Relaxed surfaces of IrW4B4 (C2/m)

Miller indices refer to the conventional cell with roughly a = 8.6 Å, b = 3.2 Å, c = 7.5 Å, beta = 109.3°. A slab's termination, or an adsorbate's site, needn't be the most stable one. Unless it was free, the lattice is the bulk crystal's, which may come from another functional.

A (112) slab (20 B, 5 Ir and 20 W atoms), relaxed in r2SCAN:
45
Lattice="4.5792 0 0 0.0365 9.8996 0 0 0 24.2198" pbc="T T F"
B 2.204 2.123 7.44
B 3.423 7.732 7.415
B 2.233 6.432 7.521
B 1.116 0.747 7.609
W 3.375 0.158 7.779
Ir 2.212 4.252 7.823
W 4.41 5.735 7.762
W 1.133 8.36 8.049
W 4.495 2.654 8.089
B 1.021 4.091 9.539
B 2.28 9.73 9.626
W 3.482 7.727 9.733
W 2.311 2.164 9.776
Ir 1.281 6.206 9.843
W 4.551 0.456 10.206
W 3.51 4.754 10.205
B 0.085 2.755 10.346
B 1.321 8.385 10.322
B 4.57 6.237 11.624
B 1.085 1.918 11.73
W 1.233 4.257 11.883
W 2.337 9.866 11.873
Ir 0.074 8.352 12.11
W 3.458 2.548 12.337
W 2.39 6.839 12.347
B 3.606 4.887 12.489
B 0.121 0.567 12.595
B 0.027 4.05 13.873
B 3.406 8.319 13.898
W 1.181 2.051 14.015
W 0.14 6.349 14.014
Ir 3.41 0.599 14.377
W 2.38 4.64 14.444
W 1.245 8.977 14.486
B 2.447 6.974 14.594
B 3.67 2.714 14.68
W 0.195 4.15 16.13
W 3.595 8.344 16.171
Ir 2.479 2.553 16.396
W 1.316 6.647 16.441
W 0.281 1.07 16.458
B 3.575 6.057 16.611
B 2.458 0.373 16.699
B 2.487 4.682 16.78
B 1.305 8.973 16.804

A (31-1) slab (20 B, 5 Ir and 20 W atoms), relaxed in r2SCAN:
45
Lattice="6.4497 0 0 -2.4256 7.132 0 0 0 24.1426" pbc="T T F"
B 5.701 1.022 7.391
B -0.245 2.695 7.536
B -0.857 4.305 7.514
B -0.301 5.928 7.546
W 1.45 1.289 7.694
W 1.432 4.265 7.926
Ir 1.483 7.03 7.856
W 3.957 2.76 8.039
W 3.918 5.799 8.092
B 3.402 1.113 9.52
B 3.299 4.195 9.593
W 5.723 1.134 9.678
Ir -0.678 6.918 9.802
W -0.763 4.144 9.878
W 1.609 2.595 10.058
W 1.645 5.637 10.224
B 4.03 2.591 10.325
B 3.995 5.706 10.35
B 0.99 0.913 11.559
B 0.902 4.088 11.712
W 3.279 0.996 11.83
W 3.278 4.06 11.969
Ir 3.277 6.854 12.071
W -0.748 2.515 12.174
W -0.749 5.58 12.313
B 1.628 2.487 12.43
B 1.541 5.663 12.584
B 4.985 0.87 13.793
B 4.95 3.985 13.817
W 0.885 0.939 13.919
W 0.921 3.98 14.084
W 3.293 2.431 14.265
Ir 0.782 6.79 14.341
B -0.769 2.38 14.549
W 3.257 5.441 14.464
B -0.872 5.463 14.623
W 5.062 0.777 16.05
W 5.023 3.816 16.103
W 1.098 2.311 16.216
Ir -1.378 6.678 16.286
W 1.08 5.286 16.449
B 2.831 0.648 16.597
B 3.387 2.271 16.629
B 2.776 3.881 16.606
B 3.278 5.554 16.752

A (20-1) slab (12 B, 3 Ir and 12 W atoms), relaxed in r2SCAN:
27
Lattice="3.2117 0 0 1.6058 7.3601 0 0 0 26.5463" pbc="T T F"
B 3.212 5.113 7.654
W 1.606 6.547 7.817
B 3.212 2.171 8.249
W 1.606 3.753 8.496
Ir 1.606 1.059 8.931
W 3.212 5.737 9.887
B 3.212 0.041 10.16
W 3.212 2.74 10.6
B 1.606 4.367 10.883
B 1.606 6.209 11.579
W 1.606 0.5 11.712
B 1.606 3.164 12.222
W 3.212 4.856 12.61
Ir 3.212 2.149 13.273
W 1.606 6.802 13.936
B 1.606 1.134 14.324
W 1.605 3.798 14.834
B 3.211 5.449 14.967
B 3.212 7.291 15.663
W 3.212 1.558 15.946
B 3.212 4.257 16.387
W 1.606 5.921 16.659
Ir 1.606 3.239 17.615
W 1.606 0.545 18.05
B 3.212 2.127 18.297
W 3.211 5.111 18.729
B 1.606 6.545 18.892

A (001) slab (16 B, 4 Ir and 16 W atoms), relaxed in r2SCAN:
36
Lattice="3.2117 0 0 0 8.5769 0 0 0 28.9906" pbc="T T F"
Ir 0 8.529 7.472
B 1.606 0.939 8.352
B 0 5.015 8.703
W 1.606 6.714 8.688
W 0 2.515 8.758
B 1.606 1.742 10.095
W 1.606 4.282 10.167
B 0 6.036 10.193
W 0 8.529 10.15
B 1.606 0.66 11.676
W 0 2.429 11.701
B 0 4.991 11.729
W 1.606 6.776 11.712
W 0 0.027 13.228
B 1.606 1.684 13.226
W 1.606 4.281 13.177
B 0 5.952 13.26
Ir 0 2.45 14.508
Ir 1.606 6.727 14.482
B 1.606 3.225 15.731
W 1.606 0.573 15.763
W 0 4.896 15.814
B 0 7.493 15.765
W 0 2.401 17.278
B 1.606 4.186 17.262
W 1.606 6.748 17.29
B 0 8.517 17.314
W 1.606 0.648 18.84
B 1.606 3.141 18.798
W 0 4.895 18.824
B 0 7.435 18.896
W 1.606 6.662 20.232
W 0 2.464 20.303
B 1.606 4.162 20.288
B 0 8.238 20.639
Ir 1.606 0.648 21.519
